Relaxed structures: Fm-3m Au(111) on Fm-3m Na2Te(111)

3 cells of Au(111) on 1 of Na2Te(111), with [11-2] along [10-1]; the film is strained by +1.4% and +1.4% in the plane and −2.0% along its normal. The learned potential PET-MAD placed the film on the substrate, for up to three pairs of terminations. DFT then relaxed up to 6 Å on each side of the interface, with the rest of the substrate held and the rest of the film rigid, and the same atoms of each slab alone.

The interface (Au15Na10Te5), relaxed in r2SCAN+rVV10:
30
Lattice="5.1078 0 0 -2.5539 4.4234 0 0 0 43.2" pbc="T T F"
Na 2.556 1.477 6.568
Te 0.004 2.951 7.437
Na 0.007 0.006 8.538
Na -0.004 2.945 10.6
Te 0 0 11.649
Na 2.554 1.474 12.691
Na 0 0 14.777
Te 2.554 1.474 15.819
Na 0 2.949 16.862
Na 2.554 1.474 18.947
Te 0 2.949 19.99
Na 0 0.002 20.995
Na 0.005 2.966 23.107
Te 0.004 0.019 24.105
Na 2.564 1.501 24.88
Au 3.551 0.048 27.304
Au 0.97 1.557 27.349
Au -1.534 3.03 27.31
Au 2.715 1.566 29.638
Au 0.152 0.084 29.678
Au 0.155 3.049 29.664
Au 1.863 0.1 31.965
Au -0.69 1.574 31.965
Au 1.864 3.049 31.965
Au 3.568 0.096 34.283
Au 1.014 1.57 34.283
Au -1.54 3.044 34.283
Au 0.164 0.096 36.655
Au 2.718 1.571 36.655
Au 0.164 3.045 36.655

The strained slab of Fm-3m Au(111) alone (Au15), relaxed in r2SCAN+rVV10:
15
Lattice="5.1078 0 0 -2.5539 4.4234 0 0 0 22.4" pbc="T T F"
Au 3.547 0.068 6.548
Au 0.993 1.541 6.549
Au -1.561 3.017 6.548
Au 0.147 0.078 8.897
Au 2.701 1.553 8.897
Au 0.147 3.028 8.896
Au 1.857 0.09 11.202
Au -0.697 1.564 11.202
Au 1.857 3.039 11.202
Au 3.561 0.085 13.521
Au 1.007 1.56 13.521
Au -1.547 3.034 13.521
Au 0.157 0.086 15.892
Au 2.711 1.561 15.892
Au 0.157 3.035 15.892
